Relaxed crystal structures

Ba2CaCuV2F14 (C2/c), relaxed in r2SCAN+U:
{"group": "C2/c", "cell": {"a": 13.809, "b": 5.368, "c": 14.812, "beta": 91.93}, "sites": [["Ba", "8f", 0.1893, 0.4332, 0.1225], ["Ca", "4e", 0, 0.9202, 0.25], ["Cu", "4a", 0, 0, 0], ["V", "8f", 0.1208, 0.4769, 0.3761], ["F", "8f", 0.0085, 0.4263, 0.6553], ["F", "8f", 0.0522, 0.0668, 0.1167], ["F", "8f", 0.0839, 0.2876, 0.4852], ["F", "8f", 0.1218, 0.205, 0.292], ["F", "8f", 0.1379, 0.2377, 0.9547], ["F", "8f", 0.1597, 0.2976, 0.7761], ["F", "8f", 0.2473, 0.0905, 0.5941]]}

GeVF5 (C2/c), relaxed in r2SCAN+U:
{"group": "C2/c", "cell": {"a": 7.805, "b": 7.132, "c": 7.359, "beta": 105.58}, "sites": [["Ge", "4e", 0, 0.4525, 0.25], ["V", "4a", 0, 0, 0], ["F", "4e", 0, 0.9135, 0.25], ["F", "8f", 0.0716, 0.2586, 0.1087], ["F", "8f", 0.2417, 0.0687, 0.5486]]}

KZrVF7 (Pnna), relaxed in r2SCAN+U:
{"group": "Pnna", "cell": {"a": 11.156, "b": 7.847, "c": 6.413}, "sites": [["K", "4c", 0.25, 0, 0.2291], ["Zr", "4d", 0.594, 0.25, 0.25], ["V", "4d", 0.9028, 0.25, 0.25], ["F", "4d", 0.4149, 0.25, 0.25], ["F", "8e", 0.0444, 0.1846, 0.446], ["F", "8e", 0.1042, 0.0035, 0.8478], ["F", "8e", 0.251, 0.2049, 0.5689]]}

CsMgVF6 (Imma), relaxed in r2SCAN+U:
{"group": "Imma", "cell": {"a": 7.249, "b": 7.425, "c": 10.319}, "sites": [["Cs", "4e", 0, 0.25, 0.6158], ["Mg", "4c", 0.25, 0.25, 0.25], ["V", "4a", 0, 0, 0], ["F", "4e", 0, 0.25, 0.3169], ["F", "4e", 0, 0.25, 0.9288], ["F", "16j", 0.1889, 0.0568, 0.1226]]}
